Relaxed structures: In0.5625Al0.125Ga0.3125As/In0.4375Al0.5625As0.9375Sb0.0625 on InP(001)

Each layer is strained to the substrate's lattice, and an alloy is one quasirandom cell.

A superlattice of the two layers (Al14As47Ga9In25Sb), relaxed in r2SCAN:
96
Lattice="8.3226 0 0 0 8.3226 0 0 0 35.3001" pbc="T T T"
Ga 0.017 4.227 0.692
Ga 4.148 4.231 0.721
Ga 4.145 8.246 0.735
In 0.018 8.254 0.702
As 6.248 4.203 2.033
As 2.078 4.285 2.095
As 6.142 8.292 2.14
As 2.181 8.197 2.204
In 2.112 2.113 3.581
In 6.2 2.121 3.625
Ga 2.116 6.205 3.64
In 6.211 6.21 3.701
As 0.018 2.078 5.117
As 0.126 6.241 5.073
As 4.131 2.188 5.232
As 4.036 6.131 5.184
In 0.073 4.169 6.667
Al 4.104 4.167 6.665
In 0.079 8.312 6.67
In 4.1 8.312 6.667
As 6.141 4.177 8.015
As 6.25 8.319 8.134
As 2.2 4.165 8.237
As 2.09 0.006 8.355
In 6.208 2.124 9.637
In 6.208 6.209 9.642
Ga 2.118 2.121 9.661
Al 2.113 6.212 9.653
As 0.097 6.137 11.047
As 0.104 2.186 11.063
As 4.057 2.083 11.17
As 4.062 6.243 11.152
Ga 0.058 4.17 12.506
Ga 4.11 4.172 12.517
In 0.053 8.315 12.518
Ga 4.101 8.313 12.528
As 6.245 4.145 13.783
As 6.133 0.02 13.89
As 2.085 4.231 13.95
As 2.186 8.243 14.057
In 6.197 2.119 15.449
Ga 2.124 6.203 15.429
In 6.207 6.209 15.383
In 2.118 2.11 15.506
As 0.091 6.24 16.799
As 4.077 6.125 16.926
As 8.305 2.075 16.992
As 4.173 2.184 17.117
In 0.017 4.227 18.463
Al 4.141 4.219 18.478
In 0.018 8.25 18.467
In 4.143 8.255 18.477
As 6.138 4.293 19.909
As 2.183 4.277 19.958
As 6.247 8.204 20.026
As 2.076 8.213 20.075
In 2.1 2.117 21.45
In 6.221 2.12 21.4
Al 6.212 6.211 21.439
Al 2.11 6.208 21.48
As 8.302 6.123 22.782
As 4.184 6.237 22.883
As 4.176 2.079 23.02
As 8.308 2.18 22.967
Al 4.182 4.177 24.294
Al 8.297 4.204 24.328
Al 4.184 8.302 24.296
In 8.293 8.263 24.34
As 2.099 4.244 25.619
As 6.218 4.152 25.717
As 2.209 8.241 25.729
As 6.105 0.014 25.826
Al 2.225 6.207 27.08
Al 6.107 6.212 27.089
In 2.108 2.115 27.186
Al 6.199 2.115 27.189
Sb 0.006 6.248 28.462
As 8.214 2.082 28.604
As 4.166 6.124 28.583
As 4.259 2.183 28.711
Al 4.181 4.196 30.124
In 4.181 8.275 30.121
In 8.296 0.032 30.216
In 8.297 4.137 30.21
As 2.209 4.245 31.598
As 6.106 4.254 31.652
As 2.103 8.243 31.718
As 6.213 8.24 31.774
In 2.142 2.119 33.138
Al 2.115 6.207 33.093
Al 6.207 6.208 33.135
In 6.177 2.121 33.194
As 0.008 6.133 34.423
As 4.152 6.238 34.542
As 0.022 2.184 34.648
As 4.132 2.077 34.806
